Relaxed structures: Im-3m W(100) on Fm-3m TaC(100)

1 cell of W(100) on 1 of TaC(100), with [010] along [011]; the film is strained by −0.3% and −0.3% in the plane and +0.3% along its normal. The learned potential PET-MAD placed the film on the substrate, for up to three pairs of terminations. DFT then relaxed up to 6 Å on each side of the interface, with the rest of the substrate held and the rest of the film rigid, and the same atoms of each slab alone.

The interface (C6Ta6W8), relaxed in r2SCAN+rVV10:
20
Lattice="3.1504 0 0 0 3.1504 0 0 0 38.4" pbc="T T F"
C 0.004 0.003 7.153
Ta 1.579 1.579 7.375
C 1.576 1.576 9.433
Ta 0 0 9.512
C 0 0 11.684
Ta 1.575 1.575 11.684
Ta 0 0 13.856
C 1.575 1.575 13.913
C 0 0 16.126
Ta 1.576 1.575 16.16
C 1.576 1.575 18.283
Ta 0.001 0 18.356
W 1.577 1.575 20.36
W 0.002 0 21.86
W 1.577 1.575 23.484
W 0.002 0 25.039
W 1.577 1.575 26.643
W 0.003 0 28.19
W 1.58 1.576 29.842
W 0.009 3.15 31.244

The strained slab of Im-3m W(100) alone (W8), relaxed in r2SCAN+rVV10:
8
Lattice="3.1504 0 0 0 3.1504 0 0 0 24" pbc="T T F"
W 1.585 1.578 6.63
W 0.009 0.003 8.028
W 1.585 1.578 9.642
W 0.009 0.003 11.207
W 1.584 1.578 12.801
W 0.009 0.003 14.348
W 1.587 1.579 16
W 0.015 0.003 17.402
